Relaxed surfaces of Ba3VSe5 (I4/mcm)

Miller indices refer to the conventional cell with roughly a = 8.8 Å, c = 13.9 Å. A slab's termination, or an adsorbate's site, needn't be the most stable one. Unless it was free, the lattice is the bulk crystal's, which may come from another functional.

A (100) slab with H added as an adsorbate (24 Ba, 1 H, 40 Se and 8 V atoms, net moment 9 μB), relaxed in r2SCAN+D4 with the first 36 atoms held:
73
Lattice="16.771 0 0 7.4946 15.0033 0 0 0 22.8971" pbc="T T F"
Se 14.077 0.077 6.688
Se 4.932 1.306 6.688
Se 17.906 2.445 6.688
Se 8.76 3.673 6.688
Se 9.439 7.579 6.688
Se 17.065 8.807 6.688
Se 13.268 9.947 6.688
Se 20.893 11.175 6.688
Ba 5.348 4.914 6.806
Ba 12.851 6.339 6.806
Ba 17.481 12.415 6.806
Ba 8.213 13.84 6.806
V 3.033 1.875 7.858
V 9.1 5.626 7.857
V 15.166 9.377 7.858
V 21.232 13.128 7.857
Se 14.328 3.952 7.986
Se 3.871 7.301 7.986
Se 9.69 11.453 7.986
Se 16.004 14.802 7.986
Ba 11.419 1.875 8.349
Ba 17.485 5.626 8.35
Ba 6.781 9.377 8.349
Ba 12.847 13.128 8.35
Se 2.421 0.099 9.286
Ba 15.915 1.385 9.297
Ba 6.922 2.366 9.297
Se 3.645 3.652 9.286
Se 10.962 5.38 9.286
Se 7.237 5.873 9.286
Se 14.554 7.601 9.286
Ba 11.277 8.886 9.297
Ba 19.055 9.868 9.297
Se 15.778 11.153 9.286
Se 23.095 12.881 9.286
Se 19.37 13.374 9.286
Ba 4.544 6.163 11.029
Se 13.259 1.63 11.088
Se 16.877 3.846 11.141
Ba 13.625 5.128 11.088
Se 18.096 7.398 11.089
Se 8.656 9.134 11.106
Se 4.925 9.572 11.106
Se 12.252 11.357 11.089
Ba 8.95 12.609 11.097
Ba 16.724 13.64 11.071
Se 5.936 0.052 11.194
Se 9.447 2.228 11.212
Ba 15.141 9.446 12.049
Ba 21.196 13.167 12.05
Ba 2.841 1.751 12.097
Ba 9.33 5.761 12.071
Se 16.607 0.173 12.42
Se 12.007 7.703 12.411
Se 18.327 11.063 12.379
V 6.79 9.316 12.538
V 12.828 13.167 12.546
V 11.395 1.91 12.551
V 17.475 5.651 12.558
Se 5.901 3.331 12.727
Ba 15.107 2.577 13.59
H 5.83 4.509 13.608
Se 6.481 7.302 13.643
Ba 19.77 8.688 13.583
Ba 10.557 10.148 13.592
Se 11.869 3.867 13.723
Se 2.618 5.148 13.73
Se 15.584 6.248 13.705
Se 7.089 11.255 13.73
Se 14.796 12.612 13.709
Se 10.853 13.605 13.719
Se 18.528 14.912 13.706
Ba 7.812 0.903 13.762

A (100) slab with H added as an adsorbate (24 Ba, 1 H, 40 Se and 8 V atoms, net moment 7 μB), relaxed in r2SCAN+D4 with the first 36 atoms held:
73
Lattice="16.771 0 0 7.4946 15.0033 0 0 0 22.8971" pbc="T T F"
Se 14.077 0.077 6.688
Se 4.932 1.306 6.688
Se 17.906 2.445 6.688
Se 8.76 3.673 6.688
Se 9.439 7.579 6.688
Se 17.065 8.807 6.688
Se 13.268 9.947 6.688
Se 20.893 11.175 6.688
Ba 5.348 4.914 6.806
Ba 12.851 6.339 6.806
Ba 17.481 12.415 6.806
Ba 8.213 13.84 6.806
V 3.033 1.875 7.858
V 9.1 5.626 7.857
V 15.166 9.377 7.858
V 21.232 13.128 7.857
Se 14.328 3.952 7.986
Se 3.871 7.301 7.986
Se 9.69 11.453 7.986
Se 16.004 14.802 7.986
Ba 11.419 1.875 8.349
Ba 17.485 5.626 8.35
Ba 6.781 9.377 8.349
Ba 12.847 13.128 8.35
Se 2.421 0.099 9.286
Ba 15.915 1.385 9.297
Ba 6.922 2.366 9.297
Se 3.645 3.652 9.286
Se 10.962 5.38 9.286
Se 7.237 5.873 9.286
Se 14.554 7.601 9.286
Ba 11.277 8.886 9.297
Ba 19.055 9.868 9.297
Se 15.778 11.153 9.286
Se 23.095 12.881 9.286
Se 19.37 13.374 9.286
Se 4.994 9.5 11.024
Se 13.279 1.628 11.108
Se 9.561 2.124 11.103
Se 16.881 3.841 11.116
Ba 13.605 5.124 11.093
Ba 4.598 6.117 11.098
Se 18.099 7.403 11.106
Se 12.249 11.357 11.107
Ba 8.967 12.607 11.094
Ba 16.727 13.635 11.092
Se 13.464 14.917 11.111
Se 8.568 9.171 11.179
Ba 3.025 1.869 12.044
Ba 9.131 5.679 12.026
Ba 15.169 9.373 12.034
Ba 21.185 13.146 12.035
Se 16.622 0.155 12.421
Se 6.212 3.589 12.424
Se 11.996 7.674 12.381
Se 18.357 11.102 12.38
V 11.418 1.883 12.539
V 17.494 5.628 12.541
V 12.854 13.136 12.539
V 6.655 9.419 12.744
H 5.27 9.939 13.544
Ba 7.67 1.187 13.59
Ba 15.176 2.571 13.589
Ba 19.837 8.722 13.576
Ba 10.556 10.078 13.59
Se 11.761 3.832 13.71
Se 2.618 5.047 13.707
Se 15.586 6.193 13.701
Se 14.755 12.56 13.703
Se 10.96 13.727 13.697
Se 18.57 14.935 13.711
Se 6.476 7.429 13.807
Se 7.439 11.263 13.888

A (100) slab (24 Ba, 40 Se and 8 V atoms, net moment 8 μB), relaxed in r2SCAN+D4 with the first 36 atoms held:
72
Lattice="16.771 0 0 7.4946 15.0033 0 0 0 22.8971" pbc="T T F"
Se 14.077 0.077 6.688
Se 4.932 1.306 6.688
Se 17.906 2.445 6.688
Se 8.76 3.673 6.688
Se 9.439 7.579 6.688
Se 17.065 8.807 6.688
Se 13.268 9.947 6.688
Se 20.893 11.175 6.688
Ba 5.348 4.914 6.806
Ba 12.851 6.339 6.806
Ba 17.481 12.415 6.806
Ba 8.213 13.84 6.806
V 3.033 1.875 7.858
V 9.1 5.626 7.857
V 15.166 9.377 7.858
V 21.232 13.128 7.857
Se 14.328 3.952 7.986
Se 3.871 7.301 7.986
Se 9.69 11.453 7.986
Se 16.004 14.802 7.986
Ba 11.419 1.875 8.349
Ba 17.485 5.626 8.35
Ba 6.781 9.377 8.349
Ba 12.847 13.128 8.35
Se 2.421 0.099 9.286
Ba 15.915 1.385 9.297
Ba 6.922 2.366 9.297
Se 3.645 3.652 9.286
Se 10.962 5.38 9.286
Se 7.237 5.873 9.286
Se 14.554 7.601 9.286
Ba 11.277 8.886 9.297
Ba 19.055 9.868 9.297
Se 15.778 11.153 9.286
Se 23.095 12.881 9.286
Se 19.37 13.374 9.286
Se 13.281 1.64 11.106
Se 9.553 2.114 11.118
Se 16.868 3.856 11.112
Ba 13.598 5.145 11.104
Ba 4.604 6.107 11.105
Se 18.104 7.394 11.106
Se 8.643 9.141 11.112
Se 4.916 9.618 11.112
Se 12.262 11.327 11.11
Ba 8.954 12.634 11.105
Ba 16.741 13.623 11.105
Se 13.434 14.922 11.103
Ba 9.115 5.641 12.045
Ba 21.238 13.136 12.046
Ba 3.044 1.865 12.054
Ba 15.175 9.397 12.054
Se 16.641 0.189 12.416
Se 6.166 3.507 12.411
Se 12.003 7.726 12.412
Se 18.304 11.052 12.417
V 11.422 1.879 12.541
V 17.484 5.629 12.547
V 6.779 9.371 12.541
V 12.848 13.127 12.48
Ba 7.678 1.137 13.618
Ba 15.175 2.583 13.589
Ba 19.789 8.666 13.588
Ba 10.514 10.116 13.619
Se 11.76 3.839 13.703
Se 2.61 5.058 13.715
Se 15.588 6.211 13.712
Se 6.45 7.409 13.701
Se 7.11 11.324 13.714
Se 14.731 12.632 13.735
Se 10.964 13.628 13.733
Se 18.596 14.926 13.71

A (100) slab (24 Ba, 40 Se and 8 V atoms, net moment 8 μB), relaxed in HSE06+D4 with the first 36 atoms held:
72
Lattice="16.771 0 0 7.4946 15.0033 0 0 0 22.8971" pbc="T T F"
Se 14.077 0.077 6.688
Se 4.932 1.306 6.688
Se 17.906 2.445 6.688
Se 8.76 3.673 6.688
Se 9.439 7.579 6.688
Se 17.065 8.807 6.688
Se 13.268 9.947 6.688
Se 20.893 11.175 6.688
Ba 5.348 4.914 6.806
Ba 12.851 6.339 6.806
Ba 17.481 12.415 6.806
Ba 8.213 13.84 6.806
V 3.033 1.875 7.858
V 9.1 5.626 7.857
V 15.166 9.377 7.858
V 21.232 13.128 7.857
Se 14.328 3.952 7.986
Se 3.871 7.301 7.986
Se 9.69 11.453 7.986
Se 16.004 14.802 7.986
Ba 11.419 1.875 8.349
Ba 17.485 5.626 8.35
Ba 6.781 9.377 8.349
Ba 12.847 13.128 8.35
Se 2.421 0.099 9.286
Ba 15.915 1.385 9.297
Ba 6.922 2.366 9.297
Se 3.645 3.652 9.286
Se 10.962 5.38 9.286
Se 7.237 5.873 9.286
Se 14.554 7.601 9.286
Ba 11.277 8.886 9.297
Ba 19.055 9.868 9.297
Se 15.778 11.153 9.286
Se 23.095 12.881 9.286
Se 19.37 13.374 9.286
Se 13.274 1.611 11.079
Se 9.563 2.14 11.079
Se 16.892 3.848 11.079
Ba 13.606 5.118 11.055
Ba 4.593 6.134 11.055
Se 18.078 7.404 11.079
Se 8.636 9.113 11.079
Se 4.925 9.641 11.079
Se 12.254 11.35 11.079
Ba 8.968 12.62 11.055
Ba 16.726 13.636 11.055
Se 13.44 14.906 11.079
Ba 3.033 1.875 12
Ba 9.1 5.626 12.001
Ba 15.166 9.377 12
Ba 21.232 13.128 12.001
Se 16.657 0.184 12.358
Se 6.18 3.566 12.358
Se 12.019 7.686 12.358
Se 18.313 11.068 12.358
V 11.419 1.875 12.517
V 17.485 5.626 12.517
V 6.781 9.377 12.517
V 12.847 13.128 12.517
Ba 7.65 1.19 13.517
Ba 15.187 2.561 13.517
Ba 19.783 8.691 13.517
Ba 10.549 10.063 13.517
Se 11.805 3.819 13.655
Se 2.625 5.102 13.655
Se 15.574 6.15 13.655
Se 6.394 7.433 13.655
Se 7.167 11.321 13.655
Se 14.758 12.604 13.655
Se 10.936 13.652 13.655
Se 18.527 14.935 13.655

A (100) slab with H added as an adsorbate (24 Ba, 1 H, 40 Se and 8 V atoms, net moment 9 μB), relaxed in HSE06+D4 with the first 36 atoms held:
73
Lattice="16.771 0 0 7.4946 15.0033 0 0 0 22.8971" pbc="T T F"
Se 14.077 0.077 6.688
Se 4.932 1.306 6.688
Se 17.906 2.445 6.688
Se 8.76 3.673 6.688
Se 9.439 7.579 6.688
Se 17.065 8.807 6.688
Se 13.268 9.947 6.688
Se 20.893 11.175 6.688
Ba 5.348 4.914 6.806
Ba 12.851 6.339 6.806
Ba 17.481 12.415 6.806
Ba 8.213 13.84 6.806
V 3.033 1.875 7.858
V 9.1 5.626 7.857
V 15.166 9.377 7.858
V 21.232 13.128 7.857
Se 14.328 3.952 7.986
Se 3.871 7.301 7.986
Se 9.69 11.453 7.986
Se 16.004 14.802 7.986
Ba 11.419 1.875 8.349
Ba 17.485 5.626 8.35
Ba 6.781 9.377 8.349
Ba 12.847 13.128 8.35
Se 2.421 0.099 9.286
Ba 15.915 1.385 9.297
Ba 6.922 2.366 9.297
Se 3.645 3.652 9.286
Se 10.962 5.38 9.286
Se 7.237 5.873 9.286
Se 14.554 7.601 9.286
Ba 11.277 8.886 9.297
Ba 19.055 9.868 9.297
Se 15.778 11.153 9.286
Se 23.095 12.881 9.286
Se 19.37 13.374 9.286
Ba 13.642 5.135 11.044
Ba 4.519 6.164 10.99
Se 12.252 11.314 11.027
Ba 16.717 13.643 11.032
Se 5.944 0.07 11.129
Se 13.232 1.656 11.059
Se 16.926 3.837 11.117
Se 18.046 7.422 11.074
Se 8.653 9.133 11.072
Se 4.933 9.549 11.06
Ba 8.957 12.59 11.052
Se 9.478 2.247 11.193
Ba 9.332 5.84 12.024
Ba 15.082 9.503 12.022
Ba 21.217 13.121 12
Ba 2.863 1.644 12.088
Se 18.396 11.121 12.322
Se 16.558 0.152 12.352
Se 12.006 7.696 12.38
V 11.399 1.932 12.521
V 17.479 5.655 12.542
V 6.786 9.298 12.495
V 12.824 13.156 12.484
Se 5.855 3.272 12.676
Ba 15.144 2.573 13.52
H 5.84 4.458 13.549
Ba 19.759 8.719 13.518
Ba 10.569 10.178 13.532
Se 6.486 7.279 13.558
Se 14.857 12.628 13.635
Se 10.789 13.572 13.646
Ba 7.765 0.862 13.696
Se 11.871 3.858 13.667
Se 2.629 5.264 13.71
Se 15.554 6.134 13.668
Se 7.068 11.229 13.669
Se 18.553 14.97 13.654
